Relaxed structures from a DFT study of gaseous InH(NEtMe); name: (ethylmethylamido)hydridoindium

They can include metastable forms and fragments. An ion may have rearranged or come apart. Learned potentials proposed many of the starting structures.

The neutral form of InH(NEtMe) (3 C, 9 H, 1 In and 1 N atoms, doublet), relaxed in ωB97X-D3(BJ):
14
pbc="F F F"
In 0.823 -2.117 -0.059
H 1.116 -3.036 -1.536
C -0.034 0.302 1.978
C -0.269 0.751 0.544
N 0.082 -0.259 -0.433
C -0.146 0.179 -1.796
H 1.027 0.055 2.148
H -0.635 -0.591 2.218
H -0.313 1.096 2.689
H 0.312 1.678 0.355
H -1.335 1.038 0.424
H 0.451 1.08 -2.045
H -1.21 0.435 -1.975
H 0.13 -0.61 -2.513

The cation of InH(NEtMe) (3 C, 9 H, 1 In and 1 N atoms, charge +1, singlet), relaxed in ωB97X-D3(BJ):
14
pbc="F F F"
In -1.777 0.388 -0.779
H -3.117 1.164 -1.339
C 0.446 1.711 0.301
C 0.837 0.244 0.391
N -0.241 -0.586 -0.144
C -0.04 -2.031 -0.136
H 1.223 2.383 0.692
H 0.289 2.025 -0.753
H -0.461 1.926 0.906
H 1.765 0.062 -0.179
H 1.034 -0.033 1.441
H 0.845 -2.303 -0.735
H 0.108 -2.396 0.894
H -0.911 -2.552 -0.559

The anion of InH(NEtMe) (3 C, 9 H, 1 In and 1 N atoms, charge -1, singlet), relaxed in ωB97X-D3(BJ):
14
pbc="F F F"
In 0.209 -1.279 2.474
H -0.623 -2.907 1.991
C 1.205 1.168 -0.751
C 0.113 1.003 0.321
N -0.281 -0.353 0.594
C -1.033 -0.95 -0.477
H 0.88 0.768 -1.726
H 2.113 0.62 -0.448
H 1.47 2.232 -0.897
H -0.765 1.625 0.01
H 0.489 1.453 1.259
H -1.387 -1.947 -0.169
H -0.458 -1.09 -1.423
H -1.931 -0.343 -0.757
